Relaxed structures from a DFT study of these cases:
- Ru on Co's site in CoSi (P213)
- Ru on Si's site in CoSi (P213)

They can include metastable forms and reference structures, such as a clean host or a free molecule. Learned potentials proposed many of the starting structures, and made any amorphous part.

A periodic cell (Co107RuSi108), relaxed in r2SCAN:
216
Lattice="13.1487 0 0 0 13.1487 0 0 0 13.1487" pbc="T T T"
Ru 0.621 0.621 0.621
Co 5.03 0.634 0.64
Co 9.394 0.636 0.641
Co 0.64 5.03 0.634
Co 5.025 5.023 0.638
Co 9.401 5.024 0.638
Co 0.641 9.394 0.636
Co 5.026 9.399 0.638
Co 9.401 9.4 0.637
Si 1.525 2.916 0.683
Si 5.892 2.878 0.686
Si 10.263 2.882 0.686
Si 1.508 7.258 0.685
Si 5.891 7.259 0.686
Si 10.271 7.258 0.685
Si 1.53 11.587 0.715
Si 5.894 11.639 0.687
Si 10.268 11.638 0.689
Si 2.916 0.683 1.525
Si 7.258 0.685 1.508
Si 11.587 0.715 1.53
Si 2.881 5.073 1.509
Si 7.26 5.069 1.506
Si 11.64 5.071 1.506
Si 2.886 9.44 1.51
Si 7.26 9.449 1.507
Si 11.639 9.441 1.503
Co 3.755 2.839 1.557
Co 8.125 2.83 1.555
Co 12.489 2.86 1.571
Co 3.749 7.212 1.555
Co 8.127 7.212 1.554
Co 12.51 7.212 1.555
Co 3.759 11.583 1.563
Co 8.126 11.591 1.555
Co 12.489 11.563 1.578
Co 5.939 3.748 2.832
Co 10.312 3.749 2.835
Co 1.557 3.755 2.839
Co 1.555 8.125 2.83
Co 5.938 8.125 2.831
Co 10.317 8.126 2.83
Co 5.94 12.51 2.834
Co 10.309 12.509 2.841
Si 0.683 1.525 2.916
Si 5.073 1.509 2.881
Si 9.44 1.51 2.886
Si 0.686 5.892 2.878
Si 5.07 5.889 2.879
Si 9.451 5.89 2.878
Si 0.686 10.263 2.882
Si 5.074 10.267 2.881
Si 9.45 10.269 2.878
Co 1.571 12.489 2.86
Co 7.212 1.555 3.749
Si 3.701 3.701 3.701
Si 8.08 3.7 3.7
Si 12.459 3.706 3.705
Co 2.832 5.939 3.748
Co 7.213 5.937 3.746
Co 11.593 5.939 3.747
Si 3.7 8.08 3.7
Si 8.081 8.079 3.698
Si 12.462 8.08 3.699
Co 2.835 10.312 3.749
Co 7.213 10.317 3.747
Co 11.59 10.315 3.749
Si 3.705 12.459 3.706
Si 8.079 12.461 3.7
Si 12.461 12.464 3.699
Co 2.839 1.557 3.755
Co 11.583 1.563 3.759
Co 0.634 0.64 5.03
Co 5.023 0.638 5.025
Co 9.399 0.638 5.026
Co 0.638 5.025 5.023
Co 5.023 5.023 5.023
Co 9.402 5.024 5.024
Co 0.638 9.401 5.024
Co 5.024 9.402 5.024
Co 9.402 9.402 5.023
Si 1.509 2.881 5.073
Si 5.889 2.879 5.07
Si 10.267 2.881 5.074
Si 1.506 7.26 5.069
Si 5.89 7.26 5.069
Si 10.27 7.261 5.069
Si 1.506 11.64 5.071
Si 5.891 11.641 5.071
Si 10.271 11.642 5.071
Si 2.878 0.686 5.892
Si 7.259 0.686 5.891
Si 11.639 0.687 5.894
Co 3.748 2.832 5.939
Co 8.125 2.831 5.938
Co 12.51 2.834 5.94
Si 2.879 5.07 5.889
Si 7.26 5.069 5.89
Si 11.641 5.071 5.891
Co 3.746 7.213 5.937
Co 8.127 7.213 5.937
Co 12.51 7.213 5.936
Si 2.878 9.451 5.89
Si 7.26 9.45 5.89
Si 11.642 9.451 5.889
Co 3.747 11.593 5.939
Co 8.126 11.594 5.938
Co 12.509 11.596 5.938
Co 1.555 3.749 7.212
Co 5.937 3.746 7.213
Co 10.317 3.747 7.213
Co 1.554 8.127 7.212
Co 5.937 8.127 7.213
Co 10.318 8.127 7.212
Co 1.555 12.51 7.212
Co 5.936 12.51 7.213
Co 10.315 12.51 7.212
Si 0.685 1.508 7.258
Si 5.069 1.506 7.26
Si 9.449 1.507 7.26
Si 0.686 5.891 7.259
Si 5.069 5.89 7.26
Si 9.45 5.89 7.26
Si 0.685 10.271 7.258
Si 5.069 10.27 7.261
Si 9.449 10.27 7.259
Co 2.83 1.555 8.125
Co 7.212 1.554 8.127
Co 11.591 1.555 8.126
Si 3.7 3.7 8.08
Si 8.079 3.698 8.081
Si 12.461 3.7 8.079
Co 2.831 5.938 8.125
Co 7.213 5.937 8.127
Co 11.594 5.938 8.126
Si 3.698 8.081 8.079
Si 8.079 8.079 8.079
Si 12.463 8.079 8.078
Co 2.83 10.317 8.126
Co 7.212 10.318 8.127
Co 11.593 10.315 8.125
Si 3.699 12.462 8.08
Si 8.078 12.463 8.079
Si 12.46 12.463 8.077
Co 0.636 0.641 9.394
Co 5.024 0.638 9.401
Co 9.4 0.637 9.401
Si 1.51 2.886 9.44
Si 10.269 2.878 9.45
Co 0.638 5.026 9.399
Co 5.024 5.024 9.402
Co 9.402 5.023 9.402
Si 1.507 7.26 9.449
Si 10.27 7.259 9.449
Co 0.637 9.401 9.4
Co 5.023 9.402 9.402
Co 9.401 9.401 9.401
Si 1.503 11.639 9.441
Si 10.265 11.64 9.443
Si 5.89 2.878 9.451
Si 5.89 7.26 9.45
Si 5.889 11.642 9.451
Si 2.882 0.686 10.263
Si 7.258 0.685 10.271
Si 11.638 0.689 10.268
Co 3.749 2.835 10.312
Co 8.126 2.83 10.317
Co 12.509 2.841 10.309
Si 2.881 5.074 10.267
Si 7.261 5.069 10.27
Si 11.642 5.071 10.271
Co 3.747 7.213 10.317
Co 8.127 7.212 10.318
Co 12.51 7.212 10.315
Si 2.878 9.45 10.269
Si 7.259 9.449 10.27
Si 11.64 9.443 10.265
Co 3.749 11.59 10.315
Co 8.125 11.593 10.315
Co 12.503 11.585 10.301
Si 0.715 1.53 11.587
Si 5.071 1.506 11.64
Si 9.441 1.503 11.639
Co 5.939 3.747 11.593
Co 10.315 3.749 11.59
Co 1.563 3.759 11.583
Si 0.687 5.894 11.639
Si 5.071 5.891 11.641
Si 9.451 5.889 11.642
Co 1.555 8.126 11.591
Co 5.938 8.126 11.594
Co 10.315 8.125 11.593
Si 0.689 10.268 11.638
Si 5.071 10.271 11.642
Si 9.443 10.265 11.64
Co 1.578 12.489 11.563
Co 5.938 12.509 11.596
Co 10.301 12.503 11.585
Si 12.42 12.42 12.42
Co 2.86 1.571 12.489
Co 7.212 1.555 12.51
Co 11.563 1.578 12.489
Si 3.706 3.705 12.459
Si 8.08 3.699 12.462
Si 12.464 3.699 12.461
Co 2.834 5.94 12.51
Co 7.213 5.936 12.51
Co 11.596 5.938 12.509
Si 3.7 8.079 12.461
Si 8.079 8.078 12.463
Si 12.463 8.077 12.46
Co 2.841 10.309 12.509
Co 7.212 10.315 12.51
Co 11.585 10.301 12.503
Si 3.699 12.461 12.464
Si 8.077 12.46 12.463

A periodic cell (Co108RuSi107, net moment 4.3 μB), relaxed in r2SCAN:
216
Lattice="13.1487 0 0 0 13.1487 0 0 0 13.1487" pbc="T T T"
Co 0.617 0.617 0.617
Co 5.015 0.637 0.628
Co 9.394 0.636 0.635
Si 1.471 2.856 0.643
Co 0.628 5.015 0.637
Co 5.021 5.005 0.64
Co 9.405 5.024 0.635
Co 0.635 9.394 0.636
Co 5.022 9.4 0.642
Co 9.401 9.406 0.64
Si 5.89 2.864 0.668
Si 10.266 2.877 0.677
Si 1.507 7.246 0.691
Si 5.888 7.252 0.697
Si 10.272 7.262 0.684
Si 1.495 11.625 0.675
Si 5.886 11.645 0.69
Si 10.264 11.64 0.684
Co 3.693 2.775 1.447
Si 2.856 0.643 1.471
Si 7.246 0.691 1.507
Si 11.625 0.675 1.495
Co 12.486 2.817 1.528
Si 7.274 5.09 1.497
Si 11.637 5.067 1.502
Si 2.878 9.445 1.504
Si 7.256 9.453 1.51
Si 11.639 9.45 1.505
Co 3.741 11.582 1.545
Co 12.502 11.589 1.549
Co 8.135 2.818 1.552
Si 2.892 5.026 1.559
Co 3.753 7.201 1.566
Co 8.132 7.224 1.556
Co 12.502 7.216 1.55
Co 8.12 11.599 1.557
Co 1.447 3.693 2.775
Co 10.316 3.747 2.827
Co 6.027 3.75 2.786
Co 1.552 8.135 2.818
Co 5.934 8.127 2.833
Co 10.319 8.134 2.829
Co 1.528 12.486 2.817
Co 5.922 12.532 2.833
Co 10.309 12.51 2.829
Si 0.643 1.471 2.856
Si 9.445 1.504 2.878
Si 5.026 1.559 2.892
Si 5.053 5.845 2.916
Si 0.668 5.89 2.864
Si 9.455 5.894 2.877
Si 0.677 10.266 2.877
Si 5.07 10.276 2.877
Si 9.446 10.276 2.878
Co 2.775 1.447 3.693
Co 11.582 1.545 3.741
Ru 3.733 3.733 3.733
Si 8.105 3.701 3.707
Si 12.449 3.69 3.692
Co 11.593 5.941 3.743
Co 7.232 5.953 3.745
Si 3.707 8.105 3.701
Si 8.083 8.09 3.7
Si 12.462 8.083 3.697
Co 2.827 10.316 3.747
Co 7.209 10.325 3.746
Co 11.589 10.318 3.745
Si 3.692 12.449 3.69
Si 8.068 12.473 3.699
Si 12.451 12.457 3.697
Co 7.201 1.566 3.753
Co 2.786 6.027 3.75
Co 0.637 0.628 5.015
Co 5.005 0.64 5.021
Co 9.4 0.642 5.022
Si 1.559 2.892 5.026
Co 0.64 5.021 5.005
Co 9.416 5.028 5.028
Co 0.635 9.405 5.024
Co 5.028 9.416 5.028
Co 9.406 9.412 5.023
Si 5.845 2.916 5.053
Si 10.276 2.877 5.07
Co 5.146 5.146 5.146
Si 1.497 7.274 5.09
Si 5.918 7.294 5.09
Si 10.279 7.269 5.07
Si 1.502 11.637 5.067
Si 10.268 11.647 5.068
Si 5.886 11.653 5.068
Si 2.916 5.053 5.845
Si 2.864 0.668 5.89
Si 7.252 0.697 5.888
Si 11.645 0.69 5.886
Co 8.127 2.833 5.934
Co 12.532 2.833 5.922
Si 7.294 5.09 5.918
Si 11.653 5.068 5.886
Co 8.152 7.235 5.948
Co 12.51 7.215 5.94
Si 2.877 9.455 5.894
Si 7.266 9.464 5.896
Si 11.642 9.455 5.89
Co 3.743 11.593 5.941
Co 8.126 11.605 5.937
Co 12.507 11.596 5.936
Co 3.75 2.786 6.027
Co 3.745 7.232 5.953
Si 0.691 1.507 7.246
Co 5.953 3.745 7.232
Co 10.325 3.746 7.209
Co 1.566 3.753 7.201
Co 1.556 8.132 7.224
Co 10.327 8.135 7.219
Co 5.948 8.152 7.235
Co 1.55 12.502 7.216
Co 5.94 12.51 7.215
Co 10.321 12.515 7.21
Si 5.09 1.497 7.274
Si 9.453 1.51 7.256
Si 0.697 5.888 7.252
Si 5.09 5.918 7.294
Si 9.464 5.896 7.266
Si 0.684 10.272 7.262
Si 5.07 10.279 7.269
Si 9.453 10.278 7.262
Co 2.818 1.552 8.135
Co 7.224 1.556 8.132
Co 11.599 1.557 8.12
Si 3.701 3.707 8.105
Si 8.09 3.7 8.083
Si 12.473 3.699 8.068
Co 2.833 5.934 8.127
Co 11.605 5.937 8.126
Si 3.7 8.083 8.09
Si 8.09 8.09 8.09
Si 12.467 8.08 8.084
Co 2.829 10.319 8.134
Co 7.219 10.327 8.135
Co 11.596 10.32 8.129
Si 3.697 12.462 8.083
Si 8.084 12.467 8.08
Si 12.462 12.464 8.076
Co 7.235 5.948 8.152
Co 0.636 0.635 9.394
Co 5.024 0.635 9.405
Co 9.406 0.64 9.401
Si 1.504 2.878 9.445
Si 10.276 2.878 9.446
Co 0.642 5.022 9.4
Co 5.028 5.028 9.416
Co 9.412 5.023 9.406
Co 0.64 9.401 9.406
Co 5.023 9.406 9.412
Co 9.408 9.408 9.408
Si 10.272 11.644 9.45
Si 5.894 2.877 9.455
Si 1.51 7.256 9.453
Si 5.896 7.266 9.464
Si 10.278 7.262 9.453
Si 1.505 11.639 9.45
Si 5.89 11.642 9.455
Si 2.877 0.677 10.266
Si 7.262 0.684 10.272
Si 11.64 0.684 10.264
Co 3.747 2.827 10.316
Co 8.134 2.829 10.319
Co 12.51 2.829 10.309
Si 2.877 5.07 10.276
Si 7.269 5.07 10.279
Si 11.647 5.068 10.268
Co 3.746 7.209 10.325
Co 8.135 7.219 10.327
Co 12.515 7.21 10.321
Si 2.878 9.446 10.276
Si 11.644 9.45 10.272
Si 7.262 9.453 10.278
Co 3.745 11.589 10.318
Co 8.129 11.596 10.32
Co 12.51 11.593 10.315
Si 0.675 1.495 11.625
Si 5.067 1.502 11.637
Si 9.45 1.505 11.639
Co 1.545 3.741 11.582
Co 5.941 3.743 11.593
Co 10.318 3.745 11.589
Si 0.69 5.886 11.645
Si 9.455 5.89 11.642
Co 1.557 8.12 11.599
Co 5.937 8.126 11.605
Co 10.32 8.129 11.596
Si 0.684 10.264 11.64
Si 5.068 10.268 11.647
Si 9.45 10.272 11.644
Co 1.549 12.502 11.589
Co 5.936 12.507 11.596
Co 10.315 12.51 11.593
Si 5.068 5.886 11.653
Si 3.69 3.692 12.449
Co 2.817 1.528 12.486
Co 11.589 1.549 12.502
Co 7.216 1.55 12.502
Si 8.083 3.697 12.462
Si 12.457 3.697 12.451
Co 2.833 5.922 12.532
Co 7.215 5.94 12.51
Co 11.596 5.936 12.507
Si 3.699 8.068 12.473
Si 8.08 8.084 12.467
Si 12.464 8.076 12.462
Co 2.829 10.309 12.51
Co 7.21 10.321 12.515
Co 11.593 10.315 12.51
Si 3.697 12.451 12.457
Si 8.076 12.462 12.464
Si 12.453 12.453 12.453
